Relaxed structures: ScCuSSe

In ScCuSSe, every Sc atom was replaced by Al, Ga, In or Lu. Each began in the structure of ScCuSSe, and the atoms and the lattice relaxed within its symmetry.

ScCuSSe (C2/m), relaxed in PBEsol (GPAW):
{"group": "C2/m", "cell": {"a": 13.798, "b": 3.742, "c": 6.5, "beta": 115.64}, "sites": [["Cu", "4i", 0.068, 0, 0.3957], ["S", "4i", 0.1339, 0.5, 0.3016], ["Sc", "4i", 0.2445, 0.5, 0.7317], ["Se", "4i", 0.1251, 0, 0.8098]]}

AlCuSSe (C2/m), relaxed in PBEsol (GPAW):
{"group": "C2/m", "cell": {"a": 13.84, "b": 3.616, "c": 6.247, "beta": 113.06}, "sites": [["Al", "4i", 0.2472, 0.5, 0.7376], ["Cu", "4i", 0.0432, 0, 0.3533], ["S", "4i", 0.1441, 0.5, 0.3335], ["Se", "4i", 0.1397, 0, 0.8216]]}

AlCuSSe (C2/m), relaxed in HSE06 (VASP):
{"group": "C2/m", "cell": {"a": 14.009, "b": 3.625, "c": 6.246, "beta": 112.42}, "sites": [["Al", "4i", 0.2461, 0.5, 0.7395], ["Cu", "4i", 0.039, 0, 0.3296], ["S", "4i", 0.1481, 0.5, 0.3392], ["Se", "4i", 0.1419, 0, 0.8272]]}

InCuSSe (C2/m), unstable to distortion according to a learned potential, relaxed in PBEsol (GPAW):
{"group": "C2/m", "cell": {"a": 12.54, "b": 3.924, "c": 7.018, "beta": 98.84}, "sites": [["Cu", "4i", 0.08, 0, 0.223], ["In", "4i", 0.2072, 0.5, 0.7179], ["S", "4i", 0.137, 0.5, 0.3645], ["Se", "4i", 0.114, 0, 0.8806]]}

LuCuSSe (C2/m), relaxed in HSE06 (VASP):
{"group": "C2/m", "cell": {"a": 14.348, "b": 3.908, "c": 6.887, "beta": 116.49}, "sites": [["Cu", "4i", 0.0636, 0, 0.3897], ["Lu", "4i", 0.2489, 0, 0.2575], ["S", "4i", 0.1328, 0.5, 0.3134], ["Se", "4i", 0.1266, 0, 0.8003]]}

LuCuSSe (C2/m), held on the lattice of ScCuSSe, relaxed in r2SCAN (VASP):
{"group": "C2/m", "cell": {"a": 13.968, "b": 3.784, "c": 6.605, "beta": 115.82}, "sites": [["Cu", "4i", 0.0679, 0, 0.397], ["Lu", "4i", 0.2475, 0.5, 0.7389], ["S", "4i", 0.1281, 0.5, 0.2991], ["Se", "4i", 0.1215, 0, 0.8053]]}

LuCuSSe (C2/m), held on the lattice of ScCuSSe, relaxed in PBEsol (GPAW):
{"group": "C2/m", "cell": {"a": 13.797, "b": 3.743, "c": 6.499, "beta": 115.63}, "sites": [["Cu", "4i", 0.0703, 0, 0.4021], ["Lu", "4i", 0.2451, 0.5, 0.7352], ["S", "4i", 0.127, 0.5, 0.2921], ["Se", "4i", 0.1197, 0, 0.8094]]}

LuCuSSe (C2/m), held on the lattice of ScCuSSe, relaxed in HSE06 (VASP):
{"group": "C2/m", "cell": {"a": 14.123, "b": 3.788, "c": 6.611, "beta": 115.92}, "sites": [["Cu", "4i", 0.0662, 0, 0.3923], ["Lu", "4i", 0.2469, 0.5, 0.7389], ["S", "4i", 0.1301, 0.5, 0.2984], ["Se", "4i", 0.1222, 0, 0.8048]]}
